Relaxed point defects in Ba5Ga6O14 (Cmc21)

Each is one defect in a periodic cell, named by the atoms that it adds and removes. Nearby atoms may have rearranged, and its site needn't be the most stable one. Unless it was free, the lattice is the bulk crystal's, which may come from another functional.

One interstitial Br atom (Ba20BrGa24O56, net moment 1 μB), relaxed in r2SCAN with the lattice free:
101
Lattice="0 -11.7643 0.0167 -12.1467 0 0 18.2201 -17.6302 -11.49" pbc="T T T"
Ba 6.075 -29.222 -11.458
Ba 7.824 -25.46 -11.001
Ba 16.473 -25.46 -11.001
Ba 10.403 -19.563 -11.017
Ba 13.893 -19.563 -11.017
O 6.075 -23.479 -10.284
O 12.148 -17.564 -10.338
O 12.148 -21.221 -10.063
O 6.075 -27.045 -10.027
O 12.148 -25.36 -9.654
O 3.568 -17.947 -9.657
O 8.582 -17.947 -9.657
O 9.623 -23.828 -9.586
O 14.674 -23.828 -9.586
O 6.075 -19.525 -9.574
O 9.54 -15.008 -9.562
O 14.757 -15.008 -9.562
O 3.409 -20.865 -9.521
O 8.741 -20.865 -9.521
Ga 4.404 -19.439 -8.792
Ga 7.746 -19.439 -8.792
Ga 10.518 -13.571 -8.819
Ga 13.779 -13.571 -8.819
Ga 3.126 -16.501 -8.572
Ga 9.024 -16.501 -8.572
Ga 6.075 -23.424 -8.465
Ga 2.927 -22.36 -8.531
Ga 9.223 -22.36 -8.531
Ga 12.148 -17.551 -8.518
Ga 12.148 -21.17 -8.272
Ga 6.075 -15.244 -8.236
O 12.148 -19.342 -7.863
O 6.075 -13.416 -7.778
O 4.522 -22.775 -7.619
O 7.628 -22.775 -7.619
O 1.56 -16.977 -7.636
O 10.59 -16.977 -7.636
O 4.513 -15.965 -7.469
O 7.637 -15.965 -7.469
O 1.539 -21.826 -7.388
O 10.611 -21.826 -7.388
O 4.229 -19.422 -6.987
O 7.921 -19.422 -6.987
O 1.739 -13.563 -7.013
O 10.411 -13.563 -7.013
Ba -1.861 -19.204 -6.07
Ba 1.865 -19.204 -6.07
Ba 4.039 -13.143 -6.118
Ba 8.111 -13.143 -6.118
Ba 6.075 -17.915 -5.883
Ba 0.002 -11.9 -5.762
Ba -1.745 -15.68 -5.29
Ba 1.749 -15.68 -5.29
Ba 4.33 -9.769 -5.258
Ba 7.82 -9.769 -5.258
Br 6.075 -15.009 -4.907
O 0.002 -17.7 -4.582
O 6.075 -11.681 -4.598
O 0.002 -14.032 -4.324
O 6.075 -8.151 -4.328
O -2.522 -11.486 -3.886
O 2.525 -11.486 -3.886
O -3.454 -17.354 -3.826
O 3.458 -17.354 -3.826
O 0.002 -9.961 -3.816
O -2.602 -8.531 -3.777
O 2.605 -8.531 -3.777
O -3.376 -14.454 -3.674
O 3.379 -14.454 -3.674
O -6.072 -16.399 -3.03
Ga -1.655 -9.991 -3.023
Ga 1.658 -9.991 -3.023
Ga -4.215 -15.928 -2.855
Ga 4.219 -15.928 -2.855
Ga -6.072 -11.808 -2.783
Ga -3.08 -7.051 -2.76
Ga 3.083 -7.051 -2.76
Ga 0.002 -5.949 -2.773
Ga -2.931 -12.903 -2.748
Ga 2.934 -12.903 -2.748
Ga 0.002 -14.082 -2.53
Ga -6.072 -8.187 -2.532
O 0.002 -4.154 -2.161
O -6.072 -10.022 -2.125
O -7.61 -12.431 -1.881
O -4.534 -12.431 -1.881
O -1.52 -6.56 -1.844
O 1.524 -6.56 -1.844
O -7.629 -7.565 -1.664
O -4.515 -7.565 -1.664
O -1.517 -13.412 -1.625
O 1.52 -13.412 -1.625
O -1.838 -9.999 -1.222
O 1.841 -9.999 -1.222
O -8.064 -4.116 -1.074
O -4.079 -4.116 -1.074
Ba -7.934 -10.179 -0.345
Ba -4.209 -10.179 -0.345
Ba -10.382 -4.28 -0.254
Ba -1.762 -4.28 -0.254
Ba -6.072 -5.711 -0.029
